Orthorhombic Fe2Pd7 from first principles

The starting structure is a guess, made by putting other elements into another crystal's structure, and relaxing or resizing it with learned potentials.

Method
Structure relaxed by PBEsol in the program VASP. Also run on that structure: r2SCAN (VASP).

Computing times, on virtual CPUs of a shared Intel Xeon server
Method | k-points | One run
PBEsol (VASP) | 9×9×9 | 2.5 min on 8 CPUs
r2SCAN (VASP) | 9×9×9 | 4.4 min on 12 CPUs
One run is the wall time to compute the 9-atom cell from scratch, at fixed geometry with those k-points, plus any analysis of its bands, orbitals and charges, which differs between methods.

The density of states is a broadened average over interpolated bands, and can be 20% or more from the value at the Fermi level itself. The spins were started parallel.

Properties
Property | PBEsol | r2SCAN
Formation energy (eV/atom) | −0.084 | n/a
Spin moment per atom (μB) | 0.95 | 1.01
Volume per atom (Å³) | 14.01 | n/a
Density of states within 0.4 eV of E_F (states/eV per atom) | 0.87 | 0.68

It has no band gap in PBEsol, and the states at the Fermi level are mainly Pd d and Fe d.

Structure
The crystal is orthorhombic (Fmmm). Its primitive cell in POSCAR format:
Fe2Pd7
1.0
3.8535 0 0
-1.9268 -5.6435 0
-1.9268 0 -5.7987
Fe Pd
2 7
Direct
0.6634 0 0.3267
0.3366 0 0.6733
0 0 0
0.665 0.3301 0
0.335 0.6699 0
0.6711 0.682 0.6601
0.3289 0.318 0.3399
0.9891 0.318 0.6601
0.0109 0.682 0.3399